Relaxed structures from a DFT study of Al(C2H5)2F adsorbed on Al-terminated RuAl(100)

They can include metastable forms and reference structures, such as a clean host or a free molecule. Learned potentials proposed many of the starting structures, and made any amorphous part.

A slab (Al49C4FH10Ru36), relaxed in rev-vdW-DF2 with the first 48 atoms held:
100
Lattice="10.7907 0 0 -4.1503 9.9606 0 0 0 27.5" pbc="T T F"
Al 0 0 6
Al 4.15 0.83 6
Al 8.3 1.66 6
Al 1.66 2.49 6
Al 5.81 3.32 6
Al -0.83 4.15 6
Al 3.32 4.98 6
Al 7.471 5.81 6
Al 0.83 6.64 6
Al 4.98 7.471 6
Al -1.66 8.3 6
Al 2.49 9.131 6
Ru 2.075 0.415 7.496
Ru 6.225 1.245 7.496
Ru -0.415 2.075 7.496
Ru 3.735 2.905 7.496
Ru 7.886 3.735 7.496
Ru 1.245 4.565 7.496
Ru 5.395 5.395 7.496
Ru -1.245 6.225 7.496
Ru 2.905 7.056 7.496
Ru 7.055 7.886 7.496
Ru 0.415 8.716 7.496
Ru 4.565 9.546 7.496
Al 0 0 8.993
Al 4.15 0.83 8.993
Al 8.3 1.66 8.993
Al 1.66 2.49 8.993
Al 5.81 3.32 8.993
Al -0.83 4.15 8.993
Al 3.32 4.98 8.993
Al 7.471 5.81 8.993
Al 0.83 6.64 8.993
Al 4.98 7.471 8.993
Al -1.66 8.3 8.993
Al 2.49 9.131 8.993
Ru 2.075 0.415 10.489
Ru 6.225 1.245 10.489
Ru -0.415 2.075 10.489
Ru 3.735 2.905 10.489
Ru 7.886 3.735 10.489
Ru 1.245 4.565 10.489
Ru 5.395 5.395 10.489
Ru -1.245 6.225 10.489
Ru 2.905 7.056 10.489
Ru 7.055 7.886 10.489
Ru 0.415 8.716 10.489
Ru 4.565 9.546 10.489
Al 4.184 0.832 11.987
Al 8.272 1.652 12.011
Al 1.657 2.488 11.955
Al 5.822 3.289 11.987
Al -0.834 4.144 11.96
Al 3.321 4.978 11.952
Al 7.475 5.801 11.957
Al 0.832 6.646 11.959
Al 4.975 7.493 11.96
Al -1.653 8.301 11.958
Al 2.488 9.161 12.009
Al 6.623 9.96 11.962
Ru 2.06 0.409 13.494
Ru -0.409 2.075 13.527
Ru 3.736 2.903 13.503
Ru 7.889 3.72 13.529
Ru 1.25 4.563 13.5
Ru 5.393 5.419 13.486
Ru -1.245 6.225 13.499
Ru 2.908 7.041 13.518
Ru 7.065 7.878 13.512
Ru 0.427 8.717 13.527
Ru 4.545 9.564 13.547
Ru 6.242 1.242 13.914
Al 4.037 0.809 14.8
Al 1.663 2.495 14.777
Al 5.779 3.449 14.796
Al -0.819 4.165 14.767
Al 3.318 4.972 14.776
Al 7.478 5.799 14.773
Al 0.819 6.627 14.772
Al 4.99 7.491 14.771
Al -1.646 8.295 14.778
Al 6.633 9.939 14.765
Al 2.511 8.969 14.928
Al 8.446 1.702 14.973
Al 6.433 1.184 16.518
F 2.453 9.303 16.764
H 9.386 1.414 17.014
C 8.35 1.705 17.281
H 8.861 3.832 17.328
H 4.143 1.363 17.616
C 5.14 1.742 17.924
H 5.013 2.841 17.941
H 8.112 0.914 18.024
C 8.382 3.075 17.972
H 7.373 3.456 18.192
H 8.942 3.049 18.921
H 5.567 0.12 19.337
C 5.466 1.216 19.332
H 6.413 1.631 19.711
H 4.685 1.476 20.065

A slab (Al49C4FH10Ru36), relaxed in rev-vdW-DF2 with the first 48 atoms held:
100
Lattice="10.7907 0 0 -4.1503 9.9606 0 0 0 27.5" pbc="T T F"
Al 0 0 6
Al 4.15 0.83 6
Al 8.3 1.66 6
Al 1.66 2.49 6
Al 5.81 3.32 6
Al -0.83 4.15 6
Al 3.32 4.98 6
Al 7.471 5.81 6
Al 0.83 6.64 6
Al 4.98 7.471 6
Al -1.66 8.3 6
Al 2.49 9.131 6
Ru 2.075 0.415 7.496
Ru 6.225 1.245 7.496
Ru -0.415 2.075 7.496
Ru 3.735 2.905 7.496
Ru 7.886 3.735 7.496
Ru 1.245 4.565 7.496
Ru 5.395 5.395 7.496
Ru -1.245 6.225 7.496
Ru 2.905 7.056 7.496
Ru 7.055 7.886 7.496
Ru 0.415 8.716 7.496
Ru 4.565 9.546 7.496
Al 0 0 8.993
Al 4.15 0.83 8.993
Al 8.3 1.66 8.993
Al 1.66 2.49 8.993
Al 5.81 3.32 8.993
Al -0.83 4.15 8.993
Al 3.32 4.98 8.993
Al 7.471 5.81 8.993
Al 0.83 6.64 8.993
Al 4.98 7.471 8.993
Al -1.66 8.3 8.993
Al 2.49 9.131 8.993
Ru 2.075 0.415 10.489
Ru 6.225 1.245 10.489
Ru -0.415 2.075 10.489
Ru 3.735 2.905 10.489
Ru 7.886 3.735 10.489
Ru 1.245 4.565 10.489
Ru 5.395 5.395 10.489
Ru -1.245 6.225 10.489
Ru 2.905 7.056 10.489
Ru 7.055 7.886 10.489
Ru 0.415 8.716 10.489
Ru 4.565 9.546 10.489
Al 4.168 0.831 11.961
Al 8.303 1.63 12.009
Al 1.653 2.49 11.958
Al 5.816 3.298 11.96
Al -0.833 4.145 11.959
Al 3.316 4.99 11.957
Al 7.47 5.812 11.952
Al 0.834 6.647 11.96
Al 4.968 7.501 11.988
Al -1.658 8.303 11.955
Al 2.518 9.139 12.011
Al 6.607 9.959 11.987
Ru 2.09 0.421 13.493
Ru 6.246 1.228 13.547
Ru -0.428 2.074 13.526
Ru 3.726 2.913 13.511
Ru 7.882 3.749 13.519
Ru 1.245 4.566 13.499
Ru 5.398 5.372 13.486
Ru -1.25 6.228 13.5
Ru 2.901 7.072 13.529
Ru 7.055 7.888 13.503
Ru 0.409 8.716 13.526
Ru 4.548 9.549 13.915
Al 0.113 0.021 14.8
Al 4.157 0.852 14.764
Al 1.646 2.495 14.778
Al 5.801 3.3 14.771
Al -0.819 4.164 14.772
Al 3.312 4.992 14.773
Al 7.472 5.819 14.776
Al 0.819 6.626 14.766
Al 5.011 7.341 14.797
Al -1.663 8.296 14.777
Al 8.28 1.821 14.93
Al 2.342 9.09 14.974
Al 4.354 9.603 16.516
F 8.342 1.484 16.766
H 1.397 9.411 17.017
H 1.825 6.992 17.334
C 2.427 9.094 17.274
H 6.631 9.406 17.633
H 5.758 7.923 17.923
C 5.632 9.022 17.927
C 2.37 7.721 17.958
H 2.689 9.874 18.02
H 3.372 7.293 18.124
H 1.859 7.763 18.933
C 5.296 9.519 19.341
H 9.346 0.655 19.369
H 4.345 9.098 19.704
H 6.069 9.242 20.076

A slab (Al49C4FH10Ru36), relaxed in rev-vdW-DF2 with the first 48 atoms held:
100
Lattice="10.7907 0 0 -4.1503 9.9606 0 0 0 27.5" pbc="T T F"
Al 0 0 6
Al 4.15 0.83 6
Al 8.3 1.66 6
Al 1.66 2.49 6
Al 5.81 3.32 6
Al -0.83 4.15 6
Al 3.32 4.98 6
Al 7.471 5.81 6
Al 0.83 6.64 6
Al 4.98 7.471 6
Al -1.66 8.3 6
Al 2.49 9.131 6
Ru 2.075 0.415 7.496
Ru 6.225 1.245 7.496
Ru -0.415 2.075 7.496
Ru 3.735 2.905 7.496
Ru 7.886 3.735 7.496
Ru 1.245 4.565 7.496
Ru 5.395 5.395 7.496
Ru -1.245 6.225 7.496
Ru 2.905 7.056 7.496
Ru 7.055 7.886 7.496
Ru 0.415 8.716 7.496
Ru 4.565 9.546 7.496
Al 0 0 8.993
Al 4.15 0.83 8.993
Al 8.3 1.66 8.993
Al 1.66 2.49 8.993
Al 5.81 3.32 8.993
Al -0.83 4.15 8.993
Al 3.32 4.98 8.993
Al 7.471 5.81 8.993
Al 0.83 6.64 8.993
Al 4.98 7.471 8.993
Al -1.66 8.3 8.993
Al 2.49 9.131 8.993
Ru 2.075 0.415 10.489
Ru 6.225 1.245 10.489
Ru -0.415 2.075 10.489
Ru 3.735 2.905 10.489
Ru 7.886 3.735 10.489
Ru 1.245 4.565 10.489
Ru 5.395 5.395 10.489
Ru -1.245 6.225 10.489
Ru 2.905 7.056 10.489
Ru 7.055 7.886 10.489
Ru 0.415 8.716 10.489
Ru 4.565 9.546 10.489
Al 0.018 0.001 11.962
Al 4.153 0.8 12.009
Al 8.293 1.659 11.958
Al 1.665 2.468 11.96
Al 5.808 3.315 11.959
Al -0.834 4.159 11.957
Al 3.319 4.982 11.952
Al 7.475 5.817 11.96
Al 0.818 6.671 11.987
Al 4.983 7.473 11.955
Al -1.632 8.309 12.011
Al 2.457 9.129 11.987
Ru 2.095 0.397 13.547
Ru 6.213 1.244 13.527
Ru -0.424 2.083 13.512
Ru 3.732 2.919 13.518
Ru 7.886 3.735 13.499
Ru 1.247 4.542 13.486
Ru 5.39 5.398 13.5
Ru -1.249 6.241 13.529
Ru 2.905 7.058 13.503
Ru 7.049 7.885 13.526
Ru 4.58 9.552 13.494
Ru 0.399 8.719 13.914
Al 0.007 0.021 14.765
Al 8.287 1.665 14.778
Al 1.651 2.47 14.771
Al 5.821 3.333 14.772
Al -0.838 4.162 14.773
Al 3.322 4.989 14.776
Al 7.459 5.795 14.767
Al 0.861 6.512 14.796
Al 4.977 7.465 14.777
Al 2.603 9.151 14.8
Al 4.129 0.991 14.929
Al -1.806 8.258 14.972
Al 0.206 8.776 16.518
F 4.188 0.657 16.764
H -2.746 8.549 17.012
H -2.221 6.129 17.323
C -1.711 8.256 17.281
H 2.497 8.592 17.613
H 1.624 7.117 17.94
C 1.499 8.216 17.923
C -1.747 6.885 17.971
H -1.473 9.046 18.025
H -0.738 6.506 18.197
H -2.313 6.911 18.916
C 1.178 8.742 19.331
H 1.08 9.839 19.337
H 0.229 8.331 19.711
H 1.958 8.478 20.064

A slab (Al49C4FH10Ru36), relaxed in rev-vdW-DF2 with the first 48 atoms held:
100
Lattice="10.7907 0 0 -4.1503 9.9606 0 0 0 27.5" pbc="T T F"
Al 0 0 6
Al 4.15 0.83 6
Al 8.3 1.66 6
Al 1.66 2.49 6
Al 5.81 3.32 6
Al -0.83 4.15 6
Al 3.32 4.98 6
Al 7.471 5.81 6
Al 0.83 6.64 6
Al 4.98 7.471 6
Al -1.66 8.3 6
Al 2.49 9.131 6
Ru 2.075 0.415 7.496
Ru 6.225 1.245 7.496
Ru -0.415 2.075 7.496
Ru 3.735 2.905 7.496
Ru 7.886 3.735 7.496
Ru 1.245 4.565 7.496
Ru 5.395 5.395 7.496
Ru -1.245 6.225 7.496
Ru 2.905 7.056 7.496
Ru 7.055 7.886 7.496
Ru 0.415 8.716 7.496
Ru 4.565 9.546 7.496
Al 0 0 8.993
Al 4.15 0.83 8.993
Al 8.3 1.66 8.993
Al 1.66 2.49 8.993
Al 5.81 3.32 8.993
Al -0.83 4.15 8.993
Al 3.32 4.98 8.993
Al 7.471 5.81 8.993
Al 0.83 6.64 8.993
Al 4.98 7.471 8.993
Al -1.66 8.3 8.993
Al 2.49 9.131 8.993
Ru 2.075 0.415 10.489
Ru 6.225 1.245 10.489
Ru -0.415 2.075 10.489
Ru 3.735 2.905 10.489
Ru 7.886 3.735 10.489
Ru 1.245 4.565 10.489
Ru 5.395 5.395 10.489
Ru -1.245 6.225 10.489
Ru 2.905 7.056 10.489
Ru 7.055 7.886 10.489
Ru 0.415 8.716 10.489
Ru 4.565 9.546 10.489
Al 4.183 0.832 11.989
Al 8.272 1.653 12.01
Al 1.659 2.487 11.955
Al 5.823 3.289 11.988
Al -0.834 4.144 11.959
Al 3.322 4.976 11.95
Al 7.474 5.803 11.958
Al 0.832 6.647 11.958
Al 4.977 7.492 11.96
Al -1.655 8.303 11.959
Al 2.487 9.162 12.008
Al 6.624 9.958 11.963
Ru 2.06 0.41 13.498
Ru -0.408 2.076 13.523
Ru 3.736 2.902 13.505
Ru 7.892 3.721 13.534
Ru 1.25 4.563 13.499
Ru 5.394 5.417 13.484
Ru -1.247 6.228 13.496
Ru 2.908 7.04 13.512
Ru 7.064 7.88 13.518
Ru 0.425 8.719 13.527
Ru 4.547 9.561 13.546
Ru 6.238 1.24 13.914
Al 4.037 0.812 14.811
Al 1.663 2.496 14.779
Al 5.783 3.446 14.795
Al -0.818 4.171 14.765
Al 3.319 4.974 14.771
Al 7.478 5.801 14.777
Al 0.819 6.628 14.768
Al 4.989 7.484 14.769
Al -1.647 8.296 14.781
Al 6.63 9.946 14.775
Al 2.51 8.965 14.92
Al 8.438 1.689 14.953
Al 6.433 1.154 16.545
F 2.459 9.271 16.748
H 9.2 2.251 16.853
C 8.315 1.74 17.291
H 4.538 3.665 17.401
H 5.152 9.775 17.615
H 4.137 1.179 17.735
H 7.881 2.568 17.886
C 5.124 1.627 17.969
C 8.851 0.627 18.208
C 4.94 3.12 18.275
H 5.892 3.606 18.544
H 8.051 0.168 18.81
H 9.617 1.003 18.905
H 5.462 1.095 18.878
H 4.239 3.301 19.107

A slab (Al49C4FH10Ru36), relaxed in rev-vdW-DF2 with the first 48 atoms held:
100
Lattice="10.7907 0 0 -4.1503 9.9606 0 0 0 27.5" pbc="T T F"
Al 0 0 6
Al 4.15 0.83 6
Al 8.3 1.66 6
Al 1.66 2.49 6
Al 5.81 3.32 6
Al -0.83 4.15 6
Al 3.32 4.98 6
Al 7.471 5.81 6
Al 0.83 6.64 6
Al 4.98 7.471 6
Al -1.66 8.3 6
Al 2.49 9.131 6
Ru 2.075 0.415 7.496
Ru 6.225 1.245 7.496
Ru -0.415 2.075 7.496
Ru 3.735 2.905 7.496
Ru 7.886 3.735 7.496
Ru 1.245 4.565 7.496
Ru 5.395 5.395 7.496
Ru -1.245 6.225 7.496
Ru 2.905 7.056 7.496
Ru 7.055 7.886 7.496
Ru 0.415 8.716 7.496
Ru 4.565 9.546 7.496
Al 0 0 8.993
Al 4.15 0.83 8.993
Al 8.3 1.66 8.993
Al 1.66 2.49 8.993
Al 5.81 3.32 8.993
Al -0.83 4.15 8.993
Al 3.32 4.98 8.993
Al 7.471 5.81 8.993
Al 0.83 6.64 8.993
Al 4.98 7.471 8.993
Al -1.66 8.3 8.993
Al 2.49 9.131 8.993
Ru 2.075 0.415 10.489
Ru 6.225 1.245 10.489
Ru -0.415 2.075 10.489
Ru 3.735 2.905 10.489
Ru 7.886 3.735 10.489
Ru 1.245 4.565 10.489
Ru 5.395 5.395 10.489
Ru -1.245 6.225 10.489
Ru 2.905 7.056 10.489
Ru 7.055 7.886 10.489
Ru 0.415 8.716 10.489
Ru 4.565 9.546 10.489
Al 4.18 0.829 12.01
Al 8.267 1.649 11.987
Al 1.675 2.489 11.954
Al 5.815 3.285 11.986
Al -0.83 4.151 11.951
Al 3.318 4.976 11.96
Al 7.469 5.812 11.952
Al 0.834 6.654 11.965
Al 4.974 7.481 11.957
Al -1.648 8.307 11.965
Al 2.479 9.157 12.012
Al 6.632 9.954 11.959
Ru 2.059 0.412 13.519
Ru -0.397 2.082 13.483
Ru 3.742 2.893 13.523
Ru 7.885 3.736 13.505
Ru 1.242 4.564 13.51
Ru 5.395 5.407 13.489
Ru -1.251 6.219 13.49
Ru 2.907 7.046 13.528
Ru 7.058 7.883 13.515
Ru 4.548 9.545 13.525
Ru 0.429 8.731 13.553
Ru 6.22 1.225 13.915
Al 8.427 1.692 14.796
Al 1.661 2.501 14.774
Al 5.794 3.432 14.799
Al -0.834 4.156 14.776
Al 3.319 4.968 14.776
Al 7.477 5.809 14.779
Al 0.808 6.637 14.763
Al 4.992 7.47 14.768
Al -1.651 8.286 14.771
Al 6.626 9.956 14.772
Al 3.988 0.805 14.93
Al 2.528 8.979 14.975
Al 6.168 1.032 16.515
F 4.327 0.87 16.766
H 2.21 8.033 17.023
H 4.631 8.456 17.333
C 2.53 9.063 17.273
H 6.364 3.306 17.638
C 6.747 2.305 17.93
H 7.846 2.433 17.931
C 3.905 9.009 17.953
H 1.752 9.331 18.02
H 8.486 0.051 18.107
H 3.864 8.508 18.934
C 6.246 1.964 19.342
H 5.15 1.857 19.364
H 6.672 1.015 19.705
H 6.514 2.739 20.079
